Relaxed structures: I-42d CuBS2(101) on R-3c Al2O3(01-12)

2 cells of CuBS2(101) on 2 of Al2O3(01-12), with [010] along [2-1-10]; the film is strained by −0.6% and −4.5% in the plane and +2.5% along its normal. The learned potential PET-MAD placed the film on the substrate, for up to three pairs of terminations. DFT then relaxed up to 6 Å on each side of the interface, with the rest of the substrate held and the rest of the film rigid, and the same atoms of each slab alone.

The strained slab of I-42d CuBS2(101) alone (20 B, 20 Cu and 40 S atoms), relaxed in r2SCAN+rVV10:
80
Lattice="4.7491 0 0 0 10.229 0 0 0 34.56" pbc="T T F"
S 4.659 3.867 6.751
S 2.284 8.981 6.751
Cu 2.948 2.675 6.871
Cu 0.573 7.789 6.871
Cu 0.643 0.023 7.624
Cu 3.018 5.138 7.624
S 1.609 1.911 8.312
S 3.983 7.025 8.313
B 0.423 3.427 8.562
B 2.798 8.541 8.562
S 1.438 4.974 9.162
S 3.812 10.089 9.162
B 2.85 1.431 9.732
B 0.476 6.545 9.732
S 4.025 2.903 10.023
S 1.65 8.018 10.023
Cu 2.821 4.574 10.866
Cu 0.446 9.688 10.866
S 1.89 1.075 11.388
S 4.265 6.19 11.388
Cu 0.441 2.697 11.91
Cu 2.815 7.812 11.91
S 1.657 4.368 12.746
S 4.032 9.482 12.746
B 2.837 0.713 13.052
B 0.462 5.827 13.052
S 3.806 2.281 13.615
S 1.431 7.396 13.615
B 2.837 3.848 14.18
B 0.462 8.962 14.18
S 1.657 0.194 14.48
S 4.031 5.309 14.48
Cu 0.446 1.868 15.319
Cu 2.82 6.982 15.319
S 1.893 3.477 15.847
S 4.267 8.592 15.847
Cu 0.441 5.086 16.374
Cu 2.815 10.201 16.374
S 4.032 1.642 17.21
S 1.657 6.756 17.21
B 2.837 3.101 17.516
B 0.462 8.216 17.516
S 3.806 4.67 18.079
S 1.431 9.784 18.079
B 0.462 1.122 18.644
B 2.837 6.236 18.644
S 1.657 2.583 18.944
S 4.031 7.698 18.944
Cu 0.446 4.256 19.783
Cu 2.82 9.371 19.783
S 4.267 0.751 20.311
S 1.893 5.866 20.311
Cu 2.815 2.36 20.838
Cu 0.441 7.475 20.838
S 4.032 4.03 21.674
S 1.657 9.145 21.674
B 0.462 0.375 21.98
B 2.837 5.49 21.98
S 1.431 1.944 22.543
S 3.806 7.059 22.543
B 0.46 3.523 23.103
B 2.834 8.638 23.103
S 1.651 4.981 23.399
S 4.026 10.096 23.399
Cu 2.856 1.562 24.251
Cu 0.481 6.676 24.251
S 4.277 3.199 24.77
S 1.903 8.314 24.77
Cu 2.735 4.732 25.336
Cu 0.361 9.847 25.336
S 1.595 1.301 26.076
S 3.969 6.416 26.076
B 0.463 2.868 26.46
B 2.838 7.982 26.46
B 3.11 0.92 27.001
B 0.736 6.035 27.001
S 1.454 4.35 27.173
S 3.829 9.464 27.173
S 4.014 2.289 27.819
S 1.64 7.404 27.819

The interface (40 Al, 20 B, 20 Cu, 60 O and 40 S atoms), relaxed in r2SCAN+rVV10:
180
Lattice="4.7491 0 0 0 10.229 0 0 0 53.76" pbc="T T F"
O 3.141 1.017 7.46
O 3.983 3.575 7.461
O 3.141 6.132 7.46
O 3.983 8.689 7.461
Al 4.614 0.123 7.869
Al 2.51 2.68 7.869
Al 4.614 5.237 7.869
Al 2.51 7.795 7.869
O 0.93 1.597 8.374
O 1.445 4.154 8.375
O 0.93 6.712 8.374
O 1.445 9.268 8.375
Al 2.357 0.474 9.149
Al 2.357 5.589 9.149
Al 0.019 3.032 9.15
Al 0.019 8.146 9.15
O 3.11 2.291 9.599
O 4.014 4.849 9.6
O 3.11 7.406 9.599
O 4.014 9.964 9.6
O 1.638 0.562 10.876
O 0.736 3.118 10.876
O 1.638 5.676 10.876
O 0.736 8.232 10.876
Al 2.376 2.348 11.261
Al 4.748 4.905 11.263
Al 2.376 7.463 11.261
Al 4.748 10.02 11.263
O 3.829 1.233 11.97
O 3.295 3.791 11.97
O 3.829 6.348 11.97
O 3.295 8.905 11.97
Al 2.375 0.119 12.678
Al 0 2.676 12.678
Al 2.375 5.233 12.678
Al 0 7.79 12.678
O 1.647 1.909 13.033
O 0.727 4.466 13.033
O 1.647 7.023 13.033
O 0.727 9.58 13.033
O 3.102 0.206 14.378
O 4.022 2.763 14.378
O 3.102 5.32 14.378
O 4.022 7.878 14.378
Al 2.375 1.996 14.733
Al 0 4.553 14.733
Al 2.375 7.11 14.733
Al 0 9.668 14.733
O 0.92 0.881 15.441
O 1.454 3.438 15.441
O 0.92 5.995 15.441
O 1.454 8.553 15.441
Al 0 2.323 16.149
Al 2.375 4.881 16.149
Al 0 7.438 16.149
Al 2.375 9.995 16.149
O 3.102 1.556 16.505
O 4.022 4.114 16.505
O 3.102 6.671 16.505
O 4.022 9.228 16.505
O 0.727 2.411 17.85
O 1.647 4.968 17.85
O 0.727 7.525 17.85
O 1.647 10.082 17.85
Al 2.375 1.643 18.205
Al 0 4.201 18.205
Al 2.375 6.758 18.205
Al 0 9.315 18.205
O 3.831 0.518 18.911
O 3.296 3.087 18.89
O 3.824 5.649 18.916
O 3.296 8.196 18.911
Al 0.001 1.974 19.612
Al 2.379 4.518 19.633
Al 4.737 7.078 19.631
Al 2.381 9.644 19.62
O 1.647 1.194 19.984
O 0.736 3.759 19.995
O 1.631 6.335 20.024
O 0.736 8.868 19.961
O 4.011 2.018 21.258
O 3.117 4.593 21.281
O 3.049 9.639 21.334
O 3.998 7.242 21.363
Al 4.729 8.994 21.584
Al 2.358 1.29 21.704
Al 0.022 3.834 21.728
Al 2.355 6.408 21.744
O 0.834 0.173 22.378
O 1.461 2.719 22.478
O 0.939 5.285 22.482
O 1.281 7.899 22.595
Al 4.604 1.636 23.031
Al 2.514 4.198 23.095
Al 4.684 6.69 23.14
Al 2.242 9.409 23.23
O 3.136 5.929 23.328
O 3.082 0.771 23.351
O 4.03 3.311 23.376
O 3.594 8.394 23.976
S 0.657 9.923 25.194
B 4.064 8.499 25.3
S 2.543 4.678 25.532
S 0.241 6.752 25.774
S 2.67 1.656 26.113
B 1.845 3.251 26.387
B 4.012 5.286 26.581
B 1.748 0.094 26.686
S 2.929 8.843 26.871
S 0.262 3.679 27.085
Cu 1.562 7.211 27.593
Cu 3.998 1.929 27.883
S 0.75 0.402 28.324
S 3.088 5.657 28.284
Cu 1.664 3.976 28.773
Cu 4.028 9.021 28.791
S 0.516 7.374 29.621
S 2.832 2.29 29.695
B 4.049 5.942 29.947
B 1.668 0.798 29.971
S 0.272 4.353 30.52
S 2.647 9.467 30.52
B 4.053 2.786 31.085
B 1.678 7.901 31.085
S 0.498 1.325 31.386
S 2.872 6.439 31.386
Cu 1.661 4.766 32.224
Cu 4.036 9.88 32.224
S 3.108 3.157 32.752
S 0.734 8.271 32.752
Cu 1.656 1.548 33.28
Cu 4.031 6.662 33.28
S 0.498 4.992 34.115
S 2.873 10.107 34.115
B 4.052 3.533 34.421
B 1.678 8.647 34.421
S 0.272 1.964 34.984
S 2.647 7.078 34.984
B 4.053 0.398 35.549
B 1.678 5.512 35.549
S 2.872 4.051 35.85
S 0.498 9.165 35.85
Cu 1.661 2.377 36.689
Cu 4.036 7.492 36.689
S 3.108 0.768 37.216
S 0.734 5.883 37.216
Cu 4.031 4.274 37.744
Cu 1.656 9.388 37.744
S 0.498 2.603 38.58
S 2.873 7.718 38.58
B 4.052 1.144 38.885
B 1.678 6.259 38.885
S 2.647 4.69 39.448
S 0.272 9.804 39.448
B 1.678 3.124 40.013
B 4.053 8.238 40.013
S 2.872 1.662 40.314
S 0.498 6.777 40.314
Cu 4.036 5.103 41.153
Cu 1.661 10.218 41.153
S 0.737 3.478 41.677
S 3.112 8.592 41.677
Cu 4.039 1.863 42.192
Cu 1.665 6.978 42.192
S 0.488 0.188 43.05
S 2.863 5.302 43.05
B 1.691 3.826 43.337
B 4.065 8.941 43.337
S 2.658 2.251 43.901
S 0.283 7.365 43.901
B 1.654 0.701 44.51
B 4.028 5.815 44.51
S 0.453 4.293 44.746
S 2.828 9.408 44.746
Cu 4.266 2.404 45.422
Cu 1.891 7.519 45.422
Cu 1.776 5.074 46.198
Cu 4.151 10.189 46.198
S 1.128 1.14 46.319
S 3.502 6.255 46.319

The strained slab of I-42d CuBS2(101) alone (20 B, 20 Cu and 40 S atoms), relaxed in r2SCAN+rVV10:
80
Lattice="4.7491 0 0 0 10.229 0 0 0 34.56" pbc="T T F"
S 0.499 9.748 6.75
S 2.873 4.634 6.75
S 2.676 1.595 7.4
S 0.302 6.709 7.399
B 1.96 3.283 7.575
B 4.335 8.398 7.575
B 1.688 0.116 8.105
B 4.062 5.231 8.105
S 0.452 3.679 8.503
S 2.827 8.793 8.503
Cu 3.971 2 9.213
Cu 1.596 7.114 9.213
S 0.744 0.449 9.786
S 3.118 5.563 9.786
Cu 1.69 3.931 10.32
Cu 4.064 9.045 10.321
S 2.878 2.239 11.151
S 0.503 7.354 11.151
B 1.675 0.785 11.452
B 4.05 5.899 11.452
S 0.278 4.324 12.019
S 2.653 9.438 12.019
B 4.059 2.757 12.584
B 1.684 7.872 12.584
S 0.504 1.296 12.885
S 2.878 6.41 12.885
Cu 1.668 4.737 13.724
Cu 4.042 9.851 13.724
S 3.114 3.128 14.251
S 0.74 8.242 14.251
Cu 1.663 1.519 14.779
Cu 4.037 6.633 14.779
S 0.504 4.963 15.615
S 2.879 10.078 15.615
B 4.059 3.504 15.92
B 1.684 8.618 15.92
S 0.278 1.935 16.483
S 2.653 7.049 16.483
B 4.059 0.369 17.048
B 1.684 5.483 17.048
S 2.878 4.022 17.349
S 0.504 9.136 17.349
Cu 1.668 2.348 18.188
Cu 4.042 7.463 18.188
S 3.114 0.739 18.715
S 0.74 5.854 18.715
Cu 4.037 4.245 19.243
Cu 1.663 9.359 19.243
S 0.504 2.574 20.079
S 2.879 7.689 20.079
B 4.059 1.115 20.385
B 1.684 6.23 20.385
S 2.653 4.661 20.948
S 0.278 9.775 20.948
B 1.684 3.095 21.512
B 4.059 8.209 21.512
S 2.878 1.633 21.813
S 0.504 6.748 21.813
Cu 4.042 5.074 22.652
Cu 1.668 10.189 22.652
S 0.743 3.449 23.177
S 3.118 8.563 23.177
Cu 4.045 1.834 23.691
Cu 1.671 6.949 23.691
S 0.494 0.159 24.549
S 2.869 5.273 24.549
B 1.697 3.797 24.837
B 4.071 8.912 24.837
S 2.664 2.221 25.4
S 0.289 7.336 25.4
B 1.66 0.672 26.009
B 4.034 5.786 26.009
S 0.459 4.264 26.245
S 2.834 9.379 26.245
Cu 4.272 2.375 26.921
Cu 1.897 7.49 26.921
Cu 1.782 5.045 27.697
Cu 4.157 10.16 27.697
S 1.134 1.111 27.818
S 3.509 6.226 27.818
